Relaxed structures from a DFT study of these cases:
- an O vacancy with added Cl near the interface of amorphous SiO2 on amorphous InGaZnO4 (model 2)
- an O vacancy near the interface of amorphous SiO2 on amorphous InGaZnO4 (model 2)

They can include metastable forms and reference structures, such as a clean host or a free molecule. Learned potentials proposed many of the starting structures, and made any amorphous part.

A periodic cell (ClGa20In20O149Si35Zn20, net moment 1 μB), relaxed in r2SCAN:
245
Lattice="11 0 0 0 11 0 0 0 26.7144" pbc="T T T"
In 10.996 9.017 0.049
In 8.419 5.799 0.104
O 3.517 9.05 0.122
Zn 9.034 1.155 0.234
O 6.996 1.469 0.162
Zn 10.734 3.508 0.619
O 7.247 3.978 0.576
O 6.725 6.927 0.743
O 6.805 9.501 0.89
Zn 5.903 0.192 0.992
O 9.751 10.533 0.982
Ga 2.544 10.508 1.101
Zn 2.669 7.56 1.232
O 9.721 7.788 1.272
Zn 2.36 2.535 1.732
O 3.96 6.237 1.684
O 4.23 0.033 1.79
O 9.543 2.401 1.79
O 1.44 9.162 1.805
O 1.025 4.061 2.02
O 9.09 5.324 2.109
O 1.626 0.834 2.16
In 8.486 9.222 2.255
Zn 10.566 0.714 2.444
Zn 10.702 6.556 2.357
In 7.899 3.43 2.599
In 5.724 6.649 2.584
O 1.482 6.826 2.939
O 3.541 3.322 2.962
In 2.833 5.236 3.18
O 6.598 1.991 3.359
O 7.466 7.638 3.453
Ga 4.554 10.254 3.464
O 8.931 10.809 3.532
O 6.75 5.064 3.648
Ga 1.617 8.582 3.635
O 3.52 8.748 3.703
In 0.054 3.602 3.796
Ga 8.487 5.982 3.843
O 6.356 10.181 3.754
Zn 4.814 2.387 4.024
O 0.151 1.629 4.245
Zn 1.908 0.82 4.269
Ga 7.353 0.656 4.427
O 9.141 4.064 4.411
O 4.429 6.251 4.412
O 10.058 6.742 4.433
O 3.851 0.62 4.489
O 0.901 10.005 4.614
Zn 10.073 0.089 5.147
O 1.53 4.636 5.074
Zn 6.872 8.673 5.111
Ga 5.718 5.137 5.329
Ga 3.701 7.707 5.449
O 1.775 7.772 5.544
O 8.617 1.335 5.648
O 4.555 3.637 5.596
O 5.013 9.007 5.954
Ga 2.751 3.609 6.125
In 0.231 6.327 6.124
O 6.634 6.727 6.127
O 8.292 9.561 6.099
O 6.158 0.961 6.234
O 2.342 1.792 6.273
In 9.012 3.24 6.414
O 7.023 4.219 6.412
In 4.287 0.068 6.51
Ga 1.069 9.471 6.46
O 10.968 10.964 6.928
O 3.954 6.668 7.029
O 9.53 5.306 7.127
Zn 7.839 0.382 7.288
Zn 6.124 2.683 7.269
Ga 7.712 5.787 7.332
O 2.671 9.878 7.253
Ga 0.871 1.48 7.407
O 10.866 3.014 7.414
Zn 5.547 7.745 7.481
O 10.848 8.315 7.451
Ga 9.026 8.83 7.58
O 2.779 4.106 7.886
O 8.019 2.268 8.13
O 1.043 6.092 8.185
Ga 2.943 5.94 8.354
O 8.178 7.397 8.371
O 4.387 0.621 8.581
Zn 10.97 4.502 8.664
O 8.351 10.121 8.784
Zn 3.307 2.507 8.873
O 5.367 3.062 9.001
O 5.396 8.753 9.029
O 1.636 1.432 9.087
O 7.153 5.24 9.076
Ga 0.63 7.808 9.236
In 3.51 9.711 9.164
O 2.543 7.75 9.554
Ga 8.572 2.699 9.809
O 4.112 5.736 9.816
Ga 8.681 6.163 9.828
Ga 5.61 4.642 9.922
Zn 9.812 10.565 10.012
O 9.468 4.38 10.145
O 0.475 9.564 10.053
O 9.925 1.501 10.182
O 10.303 7.05 10.252
In 7.006 8.924 10.288
In 5.239 1.333 10.421
Ga 0.662 1.994 10.516
O 1.022 3.81 10.835
O 3.659 2.64 10.861
O 3.459 10.599 11.045
O 7.315 2.159 11.088
Ga 3.643 7.079 11.126
O 7.847 7.102 11.195
O 6.076 10.613 11.296
O 8.712 9.717 11.515
Ga 2.718 3.923 11.677
O 5.843 4.74 11.758
O 5.271 7.86 11.811
In 1.543 10.114 11.757
Zn 10.578 4.696 11.902
O 0.885 1.099 12.094
O 2.931 5.703 12.245
In 9.617 7.931 12.264
O 2.687 8.273 12.297
In 7.636 0.403 12.393
Zn 6.84 3.372 12.67
In 4.392 9.643 12.709
In 6.617 6.418 12.783
O 10.76 6.304 12.878
Zn 1.406 7.132 13.249
O 0.305 9.031 13.358
O 6.165 1.77 13.454
O 2.531 3.464 13.454
O 7.984 4.721 13.543
O 10.264 3.452 13.559
O 8.968 0.685 13.833
O 8.107 7.567 13.837
O 2.43 10.495 13.796
In 0.892 2.118 13.873
O 5.546 10.415 14.202
In 3.357 5.17 14.287
O 5.15 6.365 14.402
Si 9.1 4.059 14.545
Si 1.142 9.874 14.517
Si 5.579 0.941 14.732
O 0.149 0.087 14.981
Si 9.511 10.953 15.13
O 4.129 1.529 15.17
O 2.119 6.582 15.229
O 8.979 9.455 15.329
O 8.247 2.963 15.388
Si 8.142 8.086 15.369
O 1.603 2.458 15.713
O 9.791 4.956 15.726
Si 5.271 7.25 15.79
O 6.587 8.152 15.845
O 1.437 9.006 15.837
O 6.559 1.093 16.028
O 3.996 8.232 15.956
Si 3.144 2.426 16.058
O 3.863 3.997 16.071
Si 2.444 7.823 16.257
O 9.158 0.745 16.483
Si 7.946 1.804 16.467
O 8.862 7.196 16.494
O 5.2 6.118 16.949
Si 9.281 5.747 17.047
Si 4.636 4.676 17.387
O 3.201 2.04 17.611
O 8.009 5.007 17.74
O 5.799 3.712 17.881
O 2.281 7.669 17.87
O 7.947 2.368 17.978
O 10.351 5.946 18.255
O 0.828 0.856 18.355
Si 7.305 3.751 18.48
O 3.596 4.85 18.581
Si 2.071 1.875 18.743
O 1.406 3.259 19.244
O 10.021 9.801 19.227
Si 2.791 8.094 19.359
Si 10.958 0.12 19.523
O 3.253 9.636 19.482
O 3.954 7.085 19.813
O 3.004 1.253 19.918
Si 9.931 5.937 19.865
O 7.342 3.798 20.094
Si 3.843 5.489 20.058
O 9.982 1.177 20.296
O 9.73 7.465 20.422
Si 2.705 10.791 20.514
Si 9.384 9.034 20.556
O 1.104 10.68 20.591
Si 1.3 4.025 20.669
O 0.057 5.057 20.655
O 5.254 5.145 20.694
Cl 1.452 7.798 20.855
O 7.783 9.136 20.9
O 2.644 4.896 20.954
Si 6.491 4.377 21.355
Si 9.478 0.628 21.747
O 1.183 2.866 21.802
O 9.925 10.021 21.786
O 7.858 0.587 21.879
O 3.303 10.721 21.98
Si 7.314 10.061 22.179
O 5.881 3.179 22.252
O 7.335 5.4 22.255
O 5.719 9.923 22.284
O 10.136 1.558 22.884
Si 4.49 10.642 23.044
Si 0.562 2.28 23.166
O 8.772 7.379 23.342
O 9.605 4.969 23.419
Si 8.237 5.849 23.527
O 5.026 1.068 23.572
Si 5.366 2.633 23.665
O 7.915 9.75 23.661
O 1.437 1.222 24.045
O 3.982 3.345 24.195
O 0.509 3.492 24.218
O 0.928 6.014 24.286
O 3.891 9.853 24.307
Si 8.885 8.644 24.354
Si 10.779 4.887 24.501
O 6.517 2.914 24.781
O 3.225 7.321 24.808
O 10.34 9.099 24.811
O 7.549 5.642 24.944
Si 2.053 6.363 25.396
O 5.587 8.322 25.446
Si 4.002 8.642 25.356
Si 1.222 1.266 25.664
Si 3.478 3.515 25.724
O 8.161 8.207 25.769
O 2.75 4.944 25.91
O 10.235 4.896 26.052
O 10.8 1.835 26.192
O 2.401 2.353 26.271
O 1.532 10.801 26.265
Si 6.39 2.94 26.4
Si 6.746 8.266 26.538
O 1.306 7.137 26.603
O 4.777 3.186 26.681

A periodic cell (ClGa20In20O149Si35Zn20, net moment 1 μB), relaxed in r2SCAN:
245
Lattice="11 0 0 0 11 0 0 0 26.7144" pbc="T T T"
In 10.982 9.015 0.033
In 8.439 5.845 0.149
O 3.483 9.026 0.129
Zn 9.03 1.146 0.246
O 6.999 1.481 0.188
Zn 10.725 3.505 0.627
O 7.239 4.007 0.582
O 6.713 6.96 0.733
O 6.795 9.536 0.901
O 9.747 10.515 0.972
Zn 5.941 0.253 1.141
Ga 2.529 10.499 1.105
Zn 2.635 7.54 1.246
O 9.692 7.746 1.213
O 3.951 6.232 1.676
O 4.212 0.018 1.796
O 9.529 2.391 1.774
Zn 2.346 2.525 1.773
O 1.408 9.155 1.797
O 1.021 4.046 2.016
O 1.606 0.826 2.142
O 9.094 5.314 2.122
In 8.482 9.207 2.253
Zn 10.685 6.566 2.375
Zn 10.552 0.712 2.455
In 7.897 3.427 2.606
In 5.714 6.652 2.583
O 3.57 3.33 2.936
O 1.476 6.824 2.929
In 2.84 5.235 3.192
O 6.584 1.954 3.302
O 7.467 7.635 3.446
Ga 4.536 10.241 3.475
O 8.929 10.803 3.522
O 6.743 5.061 3.647
Ga 1.604 8.58 3.64
O 3.506 8.738 3.695
O 6.346 10.181 3.737
In 0.062 3.617 3.819
Ga 8.48 5.976 3.861
Zn 4.816 2.384 4.022
O 0.149 1.633 4.238
Zn 1.898 0.819 4.281
Ga 7.345 0.652 4.422
O 9.132 4.067 4.412
O 4.43 6.254 4.416
O 10.055 6.754 4.425
O 3.841 0.623 4.483
O 0.893 10.01 4.614
Zn 10.068 0.091 5.15
O 1.554 4.642 5.072
Zn 6.872 8.672 5.108
Ga 5.72 5.144 5.336
Ga 3.701 7.709 5.453
O 1.778 7.78 5.539
O 8.613 1.345 5.631
O 4.567 3.631 5.595
O 5.011 9.015 5.947
Ga 2.764 3.608 6.131
In 0.238 6.337 6.122
O 6.644 6.74 6.131
O 8.291 9.572 6.094
O 6.158 0.969 6.216
O 2.347 1.792 6.28
In 9.014 3.246 6.416
O 7.025 4.233 6.424
In 4.281 0.083 6.508
Ga 1.071 9.479 6.464
O 10.966 10.972 6.934
O 3.965 6.674 7.036
O 9.536 5.316 7.138
Zn 7.837 0.391 7.276
Zn 6.122 2.69 7.265
Ga 7.716 5.8 7.343
O 2.673 9.885 7.257
Ga 0.875 1.484 7.417
O 10.87 3.018 7.414
Zn 5.549 7.763 7.485
O 10.857 8.318 7.45
Ga 9.039 8.841 7.57
O 2.797 4.104 7.893
O 8.027 2.27 8.128
O 1.063 6.104 8.197
Ga 2.962 5.936 8.363
O 8.192 7.416 8.383
O 4.401 0.631 8.581
Zn 10.966 4.523 8.639
O 8.37 10.139 8.777
Zn 3.325 2.502 8.873
O 5.395 3.067 9.013
O 1.643 1.439 9.098
O 7.175 5.255 9.096
O 5.405 8.751 9.053
Ga 0.656 7.816 9.233
In 3.521 9.724 9.166
O 2.571 7.758 9.57
Ga 8.591 2.719 9.799
O 4.131 5.734 9.833
Ga 8.708 6.184 9.831
Ga 5.634 4.647 9.934
O 0.514 9.578 10.039
Zn 9.857 10.58 9.978
O 9.935 1.515 10.198
O 9.49 4.396 10.153
O 10.334 7.067 10.269
In 7.052 8.96 10.263
In 5.261 1.336 10.422
Ga 0.672 2.011 10.524
O 3.676 2.643 10.861
O 1.038 3.817 10.877
O 7.349 2.189 11.101
Ga 3.677 7.106 11.118
O 3.497 10.621 11.057
O 7.882 7.136 11.205
O 6.116 10.626 11.324
O 8.762 9.754 11.51
Ga 2.746 3.936 11.663
In 1.575 10.135 11.748
O 5.87 4.757 11.783
Zn 10.586 4.714 11.899
O 5.289 7.861 11.857
O 0.888 1.109 12.106
O 2.941 5.724 12.244
In 9.654 7.962 12.254
O 2.712 8.301 12.309
In 7.71 0.441 12.367
Zn 6.89 3.396 12.675
In 4.446 9.675 12.709
In 6.667 6.439 12.776
O 10.76 6.31 12.904
Zn 1.441 7.093 13.147
O 0.299 9.071 13.339
O 6.227 1.802 13.484
O 2.618 3.452 13.453
O 10.318 3.455 13.609
O 8.037 4.735 13.592
O 2.424 10.538 13.821
O 8.922 0.699 13.924
In 0.967 2.129 13.874
O 8.142 7.598 13.869
In 3.455 5.154 14.245
O 5.569 10.442 14.243
O 5.248 6.324 14.445
Si 1.129 9.894 14.5
Si 9.166 4.085 14.58
Si 5.631 0.971 14.745
O 0.153 0.099 15.029
O 4.175 1.558 15.187
O 2.178 6.543 15.177
Si 9.519 10.973 15.192
Si 8.161 8.113 15.394
O 9.02 9.464 15.426
O 8.327 3.039 15.505
O 1.651 2.51 15.733
O 9.89 5.008 15.749
Si 5.287 7.305 15.757
O 4.016 8.312 15.782
O 1.422 8.976 15.806
O 6.606 8.191 15.88
O 6.585 1.156 16.07
Si 3.193 2.447 16.073
O 3.935 4.009 16.12
Si 2.496 7.829 16.105
Si 7.977 1.843 16.523
O 8.824 7.195 16.549
O 9.174 0.764 16.556
O 5.066 6.273 17.002
Si 9.434 5.815 17.06
Si 4.691 4.756 17.391
O 3.211 1.983 17.618
O 2.438 7.634 17.745
O 6.001 3.978 17.834
O 8.401 5.021 18.027
O 7.953 2.39 18.051
O 10.638 6.212 18.14
O 0.805 0.742 18.326
Si 7.444 3.823 18.552
O 3.663 4.767 18.623
Si 2.03 1.793 18.686
O 1.343 3.179 19.177
Si 2.905 8.032 19.206
O 9.948 9.696 19.197
Si 10.919 0.006 19.484
O 3.256 9.54 19.563
Si 10.589 6.352 19.732
O 2.913 1.182 19.91
O 3.874 7.002 19.919
Si 3.799 5.381 20.11
O 7.359 3.878 20.16
O 9.983 1.083 20.267
O 9.5 7.36 20.345
O 10.919 4.978 20.484
Cl 1.204 7.626 20.497
Si 9.236 8.984 20.52
O 1.063 10.492 20.535
Si 2.651 10.736 20.539
Si 1.192 3.927 20.6
O 5.155 5.059 20.84
O 2.494 4.859 20.901
O 7.656 9.095 20.875
Si 6.481 4.369 21.434
Si 9.426 0.56 21.712
O 1.037 2.81 21.743
O 9.844 9.935 21.734
O 7.804 0.55 21.782
O 3.224 10.71 22.008
Si 7.226 10.054 22.16
O 5.944 3.113 22.287
O 7.277 5.443 22.306
O 5.634 9.924 22.263
O 10.073 1.473 22.861
Si 4.428 10.638 23.073
Si 0.478 2.236 23.159
O 8.727 7.439 23.312
O 9.603 5.044 23.385
Si 8.226 5.902 23.547
O 4.989 1.054 23.585
O 7.867 9.79 23.625
Si 5.377 2.612 23.702
O 1.394 1.21 24.018
O 3.998 3.353 24.19
O 0.428 3.479 24.152
O 0.942 5.984 24.26
Si 8.846 8.695 24.345
O 3.829 9.834 24.311
Si 10.757 4.894 24.49
O 6.529 2.897 24.804
O 3.226 7.302 24.795
O 10.311 9.14 24.777
O 7.581 5.688 24.975
Si 2.051 6.348 25.391
O 5.57 8.355 25.442
Si 3.979 8.628 25.373
Si 1.213 1.257 25.656
Si 3.477 3.505 25.726
O 8.126 8.28 25.75
O 2.741 4.929 25.9
O 10.227 4.888 26.034
O 10.792 1.834 26.167
O 2.399 2.337 26.227
O 1.53 10.79 26.244
Si 6.395 2.947 26.429
Si 6.723 8.31 26.548
O 1.29 7.133 26.574
O 4.774 3.181 26.679

A periodic cell (ClGa20In20O149Si35Zn20, charge -1), relaxed in r2SCAN:
245
Lattice="11 0 0 0 11 0 0 0 26.7144" pbc="T T T"
In 0.001 9.018 0.029
O 3.468 9.025 0.123
Zn 9.023 1.129 0.234
O 7.012 1.49 0.187
In 8.432 5.88 0.156
Zn 10.711 3.506 0.622
O 7.224 4.031 0.571
O 6.716 7.023 0.736
O 6.822 9.611 0.933
O 9.768 10.51 0.97
Ga 2.554 10.506 1.104
O 9.701 7.727 1.186
Zn 2.636 7.542 1.251
Zn 6.075 0.386 1.454
O 3.95 6.226 1.665
O 4.235 0.001 1.803
O 9.517 2.382 1.756
Zn 2.341 2.525 1.775
O 1.415 9.16 1.791
O 1.013 4.036 2.008
O 1.611 0.825 2.134
O 9.084 5.307 2.113
In 8.503 9.183 2.253
Zn 10.554 0.712 2.443
Zn 10.679 6.545 2.373
In 7.883 3.413 2.584
In 5.71 6.648 2.576
O 3.604 3.334 2.89
O 1.471 6.816 2.914
O 6.558 1.848 3.181
In 2.841 5.225 3.184
O 7.469 7.615 3.449
Ga 4.506 10.21 3.475
O 8.913 10.79 3.517
O 6.727 5.032 3.631
Ga 1.587 8.569 3.636
O 3.49 8.706 3.69
O 6.324 10.163 3.73
In 0.057 3.62 3.825
Ga 8.472 5.954 3.861
Zn 4.8 2.352 4
O 0.136 1.625 4.218
Zn 1.885 0.808 4.281
Ga 7.329 0.622 4.433
O 9.105 4.049 4.396
O 4.425 6.239 4.414
O 10.052 6.736 4.413
O 3.828 0.606 4.48
O 0.879 10.002 4.608
Zn 10.061 0.092 5.138
O 1.569 4.631 5.058
Zn 6.863 8.648 5.107
Ga 5.713 5.126 5.327
Ga 3.689 7.691 5.452
O 1.768 7.773 5.534
O 8.602 1.348 5.612
O 4.57 3.598 5.573
O 4.998 9.002 5.938
Ga 2.767 3.59 6.121
In 0.235 6.323 6.117
O 6.635 6.73 6.127
O 8.272 9.569 6.091
O 6.154 0.962 6.186
O 2.332 1.778 6.269
In 9.007 3.244 6.412
O 7.013 4.224 6.425
In 4.274 0.069 6.503
Ga 1.059 9.471 6.461
O 10.951 10.967 6.927
O 3.957 6.662 7.038
O 9.522 5.309 7.141
Zn 7.835 0.388 7.271
Zn 6.11 2.679 7.263
Ga 7.702 5.794 7.347
O 2.66 9.879 7.255
Ga 0.867 1.476 7.415
O 10.863 3.012 7.41
O 10.849 8.309 7.45
Zn 5.537 7.757 7.485
Ga 9.032 8.835 7.563
O 2.806 4.088 7.882
O 8.021 2.261 8.121
O 1.061 6.094 8.204
Ga 2.958 5.917 8.364
O 8.182 7.416 8.387
O 4.397 0.627 8.57
Zn 10.952 4.52 8.634
O 8.372 10.138 8.771
Zn 3.325 2.491 8.871
O 5.396 3.056 9.018
O 1.636 1.434 9.097
O 7.168 5.252 9.103
O 5.398 8.752 9.051
Ga 0.657 7.808 9.234
In 3.509 9.721 9.164
O 2.572 7.751 9.578
Ga 8.586 2.717 9.793
O 4.121 5.717 9.839
Ga 8.705 6.181 9.833
Ga 5.629 4.636 9.941
O 0.529 9.575 10.036
Zn 9.87 10.573 9.962
O 9.928 1.509 10.196
O 9.485 4.393 10.157
In 7.059 8.957 10.249
O 10.333 7.064 10.274
In 5.25 1.319 10.427
Ga 0.665 2.01 10.523
O 3.668 2.639 10.861
O 1.032 3.813 10.887
O 7.353 2.193 11.106
Ga 3.671 7.107 11.115
O 3.506 10.631 11.059
O 7.885 7.133 11.213
O 6.129 10.614 11.336
O 8.781 9.754 11.505
Ga 2.745 3.94 11.66
O 5.86 4.751 11.796
In 1.581 10.139 11.754
Zn 10.582 4.714 11.9
O 5.286 7.847 11.856
O 0.872 1.105 12.106
O 2.925 5.732 12.243
In 7.743 0.448 12.344
In 9.656 7.96 12.253
O 2.717 8.313 12.322
Zn 6.884 3.389 12.679
In 4.471 9.674 12.695
In 6.666 6.436 12.777
O 10.757 6.306 12.915
Zn 1.437 7.101 13.142
O 0.3 9.068 13.358
O 6.238 1.788 13.49
O 2.627 3.457 13.456
O 10.316 3.438 13.62
O 8.031 4.723 13.618
O 2.406 10.568 13.834
In 0.985 2.126 13.872
O 8.14 7.599 13.881
O 8.886 0.673 13.962
In 3.461 5.168 14.236
O 5.546 10.433 14.269
O 5.252 6.342 14.459
Si 1.123 9.903 14.511
Si 9.169 4.071 14.591
Si 5.632 0.965 14.748
O 0.141 0.099 15.051
O 4.182 1.572 15.187
O 2.181 6.548 15.191
Si 9.512 10.957 15.218
Si 8.16 8.105 15.406
O 8.338 3.031 15.535
O 9.039 9.441 15.467
O 1.656 2.518 15.739
O 9.902 4.996 15.758
Si 5.29 7.319 15.77
O 4.017 8.322 15.812
O 1.427 8.989 15.82
O 6.608 8.206 15.9
O 6.577 1.153 16.082
Si 3.201 2.461 16.069
O 3.944 4.019 16.127
Si 2.495 7.835 16.112
Si 7.971 1.829 16.538
O 9.162 0.745 16.587
O 8.802 7.168 16.561
O 5.077 6.285 17.018
Si 9.443 5.802 17.065
Si 4.701 4.766 17.393
O 3.221 1.993 17.617
O 6.014 3.993 17.841
O 2.428 7.632 17.756
O 8.433 4.998 18.049
O 7.938 2.374 18.071
O 10.647 6.222 18.139
O 0.811 0.75 18.317
Si 7.451 3.817 18.563
O 3.675 4.771 18.629
Si 2.035 1.802 18.676
O 1.346 3.187 19.172
Si 2.905 8.036 19.209
O 9.953 9.701 19.188
Si 10.923 0.013 19.472
O 3.259 9.545 19.558
Si 10.594 6.359 19.73
O 2.914 1.19 19.904
O 3.875 7.009 19.925
Si 3.805 5.387 20.114
O 7.363 3.882 20.17
O 9.988 1.093 20.251
O 9.504 7.368 20.342
O 10.924 4.985 20.482
Cl 1.207 7.631 20.509
Si 9.239 8.993 20.514
O 1.067 10.498 20.524
Si 2.654 10.743 20.531
Si 1.196 3.932 20.597
O 5.161 5.072 20.848
O 2.498 4.862 20.901
O 7.66 9.102 20.869
Si 6.485 4.378 21.443
O 7.801 0.562 21.75
Si 9.424 0.573 21.695
O 1.037 2.813 21.737
O 9.848 9.95 21.721
O 3.233 10.717 21.996
Si 7.23 10.068 22.152
O 5.945 3.118 22.285
O 7.281 5.453 22.312
O 5.639 9.924 22.26
O 10.064 1.487 22.845
Si 4.431 10.639 23.07
Si 0.471 2.244 23.154
O 8.701 7.475 23.311
O 9.615 5.094 23.381
O 4.997 1.054 23.573
Si 8.227 5.932 23.552
O 7.885 9.834 23.614
Si 5.382 2.613 23.702
O 1.385 1.216 24.007
O 0.411 3.492 24.137
O 4.001 3.352 24.181
O 0.967 5.987 24.251
Si 8.845 8.728 24.349
O 3.814 9.832 24.294
Si 10.764 4.916 24.49
O 6.538 2.9 24.795
O 3.26 7.3 24.794
O 10.322 9.145 24.767
O 7.585 5.715 24.978
Si 2.075 6.352 25.385
Si 3.988 8.643 25.376
O 5.585 8.423 25.456
Si 1.214 1.259 25.652
Si 3.484 3.502 25.721
O 8.121 8.344 25.755
O 2.757 4.931 25.891
O 10.227 4.904 26.027
O 10.788 1.834 26.151
O 2.396 2.344 26.209
O 1.542 10.797 26.238
Si 6.404 2.944 26.425
O 1.305 7.139 26.559
Si 6.729 8.395 26.576
O 4.78 3.174 26.665

A periodic cell (ClGa20In20O149Si35Zn20, charge -1), relaxed in r2SCAN:
245
Lattice="11 0 0 0 11 0 0 0 26.7144" pbc="T T T"
In 10.967 9.022 0.035
In 8.424 5.827 0.132
O 3.482 9.023 0.14
Zn 9.024 1.158 0.24
O 6.985 1.48 0.176
Zn 10.724 3.51 0.623
O 7.236 3.995 0.585
O 6.714 6.942 0.75
O 6.773 9.513 0.896
Zn 5.899 0.218 1.034
O 9.732 10.528 0.978
Ga 2.522 10.497 1.104
Zn 2.628 7.535 1.236
O 9.69 7.772 1.241
Zn 2.348 2.529 1.747
O 3.947 6.231 1.682
O 4.21 0.027 1.788
O 9.528 2.397 1.781
O 1.404 9.158 1.803
O 1.02 4.051 2.015
O 9.091 5.322 2.119
O 1.609 0.829 2.152
In 8.467 9.224 2.255
Zn 10.684 6.578 2.373
Zn 10.553 0.718 2.452
In 7.896 3.434 2.607
In 5.709 6.659 2.591
O 3.551 3.321 2.948
O 1.477 6.826 2.933
In 2.836 5.233 3.191
O 6.594 1.983 3.346
O 7.465 7.642 3.452
Ga 4.551 10.252 3.464
O 8.932 10.811 3.531
O 6.745 5.069 3.647
Ga 1.615 8.584 3.639
O 3.52 8.746 3.693
O 6.357 10.186 3.744
In 0.061 3.616 3.811
Ga 8.482 5.984 3.856
Zn 4.814 2.389 4.025
O 0.152 1.636 4.242
Zn 1.907 0.825 4.276
Ga 7.351 0.662 4.435
O 9.137 4.07 4.414
O 4.43 6.255 4.416
O 10.057 6.755 4.43
O 3.851 0.622 4.486
O 0.906 10.012 4.617
O 1.55 4.643 5.074
Zn 6.88 8.68 5.114
Zn 10.076 0.09 5.152
Ga 5.724 5.142 5.335
Ga 3.71 7.712 5.454
O 1.787 7.779 5.538
O 8.626 1.346 5.645
O 4.564 3.639 5.594
O 5.021 9.014 5.95
Ga 2.763 3.615 6.135
In 0.241 6.336 6.127
O 6.647 6.735 6.123
O 8.303 9.574 6.097
O 6.17 0.964 6.223
O 2.354 1.797 6.277
In 9.03 3.247 6.423
O 7.034 4.226 6.413
In 4.293 0.078 6.512
Ga 1.083 9.481 6.466
O 10.978 10.973 6.931
O 3.973 6.675 7.034
O 9.547 5.309 7.129
Zn 7.851 0.392 7.291
Zn 6.141 2.687 7.268
Ga 7.73 5.798 7.328
O 2.685 9.882 7.263
Ga 0.886 1.484 7.419
O 10.889 3.024 7.418
O 10.866 8.32 7.444
Zn 5.563 7.755 7.487
Ga 9.046 8.843 7.578
O 2.806 4.112 7.896
O 8.037 2.273 8.134
O 1.069 6.101 8.191
Ga 2.97 5.949 8.368
O 8.203 7.406 8.36
O 4.416 0.628 8.584
Zn 10.995 4.512 8.672
O 8.371 10.132 8.784
Zn 3.34 2.505 8.869
O 5.402 3.068 9.007
O 5.419 8.754 9.044
O 1.665 1.435 9.091
O 7.186 5.251 9.073
Ga 0.662 7.818 9.231
In 3.537 9.721 9.176
O 2.575 7.754 9.564
Ga 8.598 2.707 9.814
O 4.154 5.749 9.824
Ga 8.712 6.179 9.819
Ga 5.649 4.65 9.922
O 0.5 9.575 10.039
Zn 9.835 10.581 10.015
O 9.961 1.515 10.163
O 9.491 4.39 10.158
O 10.334 7.064 10.247
In 7.035 8.959 10.296
In 5.271 1.343 10.431
Ga 0.692 2.005 10.519
O 1.045 3.821 10.846
O 3.682 2.644 10.852
O 7.36 2.164 11.111
Ga 3.689 7.096 11.136
O 3.498 10.604 11.067
O 7.889 7.136 11.184
O 6.101 10.629 11.321
O 8.742 9.753 11.528
Ga 2.747 3.932 11.665
In 1.572 10.125 11.742
O 5.915 4.75 11.752
Zn 10.592 4.697 11.916
O 5.303 7.874 11.859
O 0.899 1.107 12.098
O 2.976 5.705 12.249
In 9.675 7.959 12.244
O 2.711 8.283 12.305
In 7.649 0.41 12.438
Zn 6.933 3.403 12.674
In 6.697 6.429 12.768
In 4.411 9.655 12.763
O 10.793 6.314 12.873
Zn 1.47 7.076 13.217
O 0.309 9.079 13.317
O 2.608 3.434 13.441
O 6.204 1.85 13.498
O 10.349 3.474 13.62
O 8.087 4.747 13.554
O 8.191 7.593 13.84
O 2.439 10.53 13.804
O 8.973 0.741 13.885
In 0.968 2.113 13.882
O 5.634 10.48 14.198
In 3.465 5.115 14.272
O 5.302 6.237 14.399
Si 1.144 9.881 14.493
Si 9.188 4.109 14.588
Si 5.634 0.997 14.761
O 0.17 0.09 15.016
Si 9.531 0.002 15.172
O 4.166 1.522 15.223
O 2.185 6.522 15.164
Si 8.195 8.115 15.368
O 8.988 9.508 15.37
O 8.316 3.052 15.466
O 4.052 8.271 15.552
O 1.649 2.473 15.736
Si 5.317 7.264 15.688
O 9.881 5.022 15.767
O 6.631 8.153 15.813
O 1.454 8.944 15.765
O 6.602 1.174 16.068
Si 3.18 2.412 16.119
O 3.906 3.975 16.135
Si 2.562 7.822 16.09
O 9.191 0.803 16.529
Si 7.989 1.878 16.519
O 8.898 7.244 16.52
O 5.085 6.229 16.92
Si 9.428 5.843 17.09
Si 4.647 4.755 17.405
O 3.19 1.959 17.659
O 2.667 7.711 17.699
O 5.922 3.934 17.878
O 8.269 5.081 17.934
O 7.962 2.445 18.035
O 10.59 6.169 18.189
O 0.8 0.719 18.351
Si 7.399 3.863 18.54
O 3.603 4.87 18.603
Si 2.01 1.777 18.744
Si 3.82 8.243 18.806
O 1.324 3.175 19.186
O 9.924 9.681 19.213
Si 10.935 10.952 19.51
O 3.356 9.606 19.575
Si 10.641 6.399 19.8
O 2.872 1.191 19.982
O 3.858 7.09 19.974
O 7.343 3.923 20.149
Si 3.736 5.491 20.103
O 10.004 1.046 20.291
O 9.396 7.319 20.32
O 10.859 4.94 20.493
Cl 1.157 7.549 20.463
Si 9.225 8.935 20.528
Si 2.666 10.692 20.544
Si 1.163 3.953 20.598
O 1.075 10.443 20.551
O 5.101 5.059 20.802
O 2.476 4.863 20.901
O 7.64 9.1 20.891
Si 6.428 4.405 21.405
Si 9.444 0.522 21.726
O 7.819 0.55 21.82
O 1.034 2.827 21.754
O 9.826 9.894 21.758
O 3.195 10.71 22.047
Si 7.223 10.056 22.167
O 5.923 3.138 22.275
O 7.218 5.463 22.313
O 5.629 9.948 22.28
O 10.096 1.431 22.883
Si 0.483 2.233 23.148
Si 4.414 10.653 23.075
O 8.727 7.419 23.334
O 9.552 5.01 23.401
Si 8.187 5.894 23.542
O 4.971 1.074 23.596
O 7.838 9.771 23.649
Si 5.361 2.63 23.683
O 1.412 1.228 24.031
O 3.987 3.375 24.194
O 0.4 3.464 24.169
O 0.903 5.979 24.271
Si 8.835 8.686 24.346
O 3.858 9.86 24.35
Si 10.725 4.878 24.482
O 6.512 2.91 24.797
O 3.187 7.319 24.798
O 10.292 9.149 24.795
O 7.54 5.685 24.976
Si 2.018 6.353 25.385
Si 3.968 8.627 25.374
O 5.552 8.304 25.455
Si 1.213 1.266 25.657
Si 3.468 3.522 25.724
O 8.124 8.256 25.763
O 2.724 4.942 25.906
O 10.206 4.881 26.038
O 10.794 1.833 26.189
O 2.395 2.35 26.247
O 1.525 10.798 26.252
Si 6.381 2.952 26.417
Si 6.716 8.278 26.545
O 1.267 7.134 26.584
O 4.764 3.196 26.684
